Relaxed structures: Zn0.125Cd0.875S0.1875Se0.8125/InAs0.6875P0.0625Sb0.25 on GaSb(110)

Each layer is strained to the substrate's lattice, and an alloy is one quasirandom cell.

Bulk Zn0.125Cd0.875S0.1875Se0.8125, strained in its (110) plane (14 Cd, 3 S, 13 Se and 2 Zn atoms), relaxed in r2SCAN+rVV10:
32
Lattice="8.6394 0 0 0 12.218 0 0 0 8.3544" pbc="T T T"
Se 6.595 10.835 1.045
S 2.164 4.594 1.052
Cd 4.346 5.948 1.068
Cd 8.62 5.934 1.071
S 2.022 10.859 1.06
Zn 0.042 12.21 1.064
Cd 4.265 12.166 1.071
S 6.483 4.49 1.156
Se 8.529 1.571 2.993
Zn 6.493 3.057 3.034
Cd 2.134 9.227 3.046
Se 4.43 1.666 3.091
Cd 2.135 3.026 3.064
Se 0.014 7.635 3.097
Se 4.302 7.673 3.086
Cd 6.497 9.158 3.089
Se 6.491 4.458 5.111
Cd 4.345 0.045 5.183
Cd 8.624 0.053 5.182
Se 2.163 4.566 5.219
Cd 4.351 6.078 5.207
Cd 8.62 6.059 5.209
Se 2.164 10.746 5.218
Se 6.484 10.708 5.225
Se 4.316 1.562 7.337
Se 0.016 1.464 7.433
Cd 6.511 3.036 7.387
Cd 2.139 3.051 7.385
Se 0.007 7.602 7.357
Se 4.305 7.641 7.363
Cd 6.495 9.146 7.359
Cd 2.13 9.224 7.407

Bulk InAs0.6875P0.0625Sb0.25, strained in its (110) plane (11 As, 16 In, 1 P and 4 Sb atoms), relaxed in r2SCAN+rVV10:
32
Lattice="8.6394 0 0 0 12.218 0 0 0 8.8264" pbc="T T T"
In 4.326 5.986 1.022
In 4.337 0 1.102
In 8.621 0.022 1.088
As 2.137 4.55 1.086
As 6.496 4.531 1.091
In 8.624 6.069 1.099
As 2.144 10.709 1.082
As 6.494 10.713 1.08
In 2.163 3.014 3.206
In 2.063 9.167 3.22
In 6.568 9.201 3.2
As 4.35 1.558 3.261
As 8.612 1.562 3.261
In 6.479 3.129 3.343
Sb 4.336 7.584 3.28
As 8.613 7.578 3.271
In 0 0.206 5.523
In 4.318 0.178 5.512
Sb 2.149 4.547 5.529
P 6.504 4.547 5.535
In 8.516 6.151 5.519
Sb 2.143 10.699 5.534
Sb 6.494 10.7 5.535
In 4.459 6.079 5.617
In 6.494 3.107 7.694
As 4.351 1.554 7.767
As 8.61 1.556 7.769
In 2.15 2.987 7.823
As 4.341 7.589 7.772
As 8.618 7.581 7.761
In 2.154 9.085 7.81
In 6.485 9.115 7.83

A superlattice of the two layers (22 As, 28 Cd, 32 In, 2 P, 6 S, 8 Sb, 26 Se and 4 Zn atoms), relaxed in r2SCAN:
128
Lattice="8.6394 0 0 0 12.218 0 0 0 34.3614" pbc="T T T"
Cd 4.257 12.154 0.905
Cd 4.347 5.91 1.027
Cd 8.612 5.898 0.96
S 2.019 10.752 1.001
Zn 0.033 12.166 0.952
S 6.477 4.407 1.124
S 2.162 4.506 1.062
Se 6.583 10.754 1.055
Se 4.427 1.539 3.045
Se 8.527 1.453 2.962
Zn 6.489 2.931 2.991
Cd 2.125 9.131 3.025
Cd 2.134 2.9 3.062
Se 0.013 7.528 3.065
Se 4.288 7.575 3.103
Cd 6.489 9.036 3.091
Se 6.486 4.35 5.055
Se 2.154 4.464 5.189
Cd 4.347 5.965 5.2
Cd 8.61 5.957 5.18
Se 6.48 10.608 5.202
Se 2.157 10.653 5.182
Cd 4.343 12.161 5.155
Cd 8.616 12.169 5.156
Se 4.306 1.455 7.311
Cd 2.13 2.945 7.345
Cd 6.501 2.929 7.329
Se 4.296 7.54 7.336
Se 8.635 7.494 7.33
Cd 6.485 9.04 7.329
Se 0.006 1.363 7.396
Cd 2.118 9.115 7.357
S 6.475 4.386 9.447
S 2.156 4.491 9.359
Cd 4.337 5.843 9.384
Cd 8.614 5.836 9.407
Se 6.585 10.731 9.361
S 2.014 10.753 9.357
Zn 0.034 12.098 9.367
Cd 4.256 12.067 9.406
Se 8.522 1.461 11.285
Zn 6.488 2.947 11.312
Cd 2.124 9.118 11.336
Se 4.426 1.552 11.441
Cd 2.129 2.91 11.352
Se 0.008 7.523 11.447
Se 4.297 7.576 11.389
Cd 6.495 9.051 11.395
Se 6.491 4.353 13.373
Se 2.167 4.461 13.495
Cd 4.357 5.952 13.479
Se 2.168 10.65 13.493
Se 6.479 10.596 13.535
Cd 8.617 12.142 13.457
Cd 8.618 5.942 13.568
Cd 4.351 12.159 13.55
Se 0.005 1.445 15.649
Se 4.321 7.552 15.621
Se 4.326 1.453 15.742
Cd 2.155 3.008 15.704
Cd 6.496 3.02 15.701
Se 0.012 7.565 15.696
Cd 6.482 9.132 15.743
Cd 2.168 9.186 15.722
As 2.139 4.605 17.751
As 6.51 4.585 17.803
In 4.33 6.018 17.8
As 2.149 10.778 17.815
As 6.506 10.786 17.764
In 8.638 0.062 17.938
In 0 6.103 17.928
In 4.339 0.013 17.995
In 2.171 3.15 19.918
In 6.576 9.33 19.912
As 4.357 1.692 20.035
As 8.619 1.696 20.021
Sb 4.351 7.697 20.001
As 8.612 7.691 20.028
In 2.068 9.268 19.956
In 6.486 3.271 20.092
In 0.011 0.311 22.272
In 4.322 0.286 22.263
Sb 2.157 4.656 22.266
P 6.508 4.661 22.298
In 8.523 6.26 22.27
Sb 2.152 10.799 22.279
Sb 6.5 10.807 22.267
In 4.464 6.196 22.351
As 4.353 1.667 24.508
As 8.619 1.661 24.522
In 6.501 3.213 24.455
As 4.347 7.699 24.518
As 8.625 7.696 24.501
In 2.154 3.102 24.568
In 2.161 9.199 24.565
In 6.49 9.228 24.568
In 4.335 6.099 26.601
As 6.497 10.822 26.649
In 4.341 0.108 26.657
In 8.627 0.131 26.677
As 6.503 4.637 26.681
As 2.144 4.661 26.662
In 8.629 6.175 26.655
As 2.151 10.814 26.672
As 4.351 1.673 28.8
In 2.166 3.131 28.791
As 8.613 7.691 28.814
In 2.072 9.267 28.81
In 6.564 9.31 28.771
As 8.618 1.671 28.856
In 6.483 3.239 28.943
Sb 4.343 7.675 28.878
In 4.315 0.294 31.036
In 0.01 0.336 31.134
Sb 2.142 4.664 31.119
In 8.512 6.273 31.053
Sb 2.143 10.805 31.125
Sb 6.501 10.823 31.098
P 6.509 4.65 31.151
In 4.459 6.198 31.245
As 4.341 1.635 33.281
In 6.514 3.108 33.251
As 8.605 7.598 33.325
In 2.124 9.108 33.343
In 6.494 9.139 33.318
In 2.131 3.023 33.356
As 4.337 7.653 33.433
As 8.622 1.548 33.453
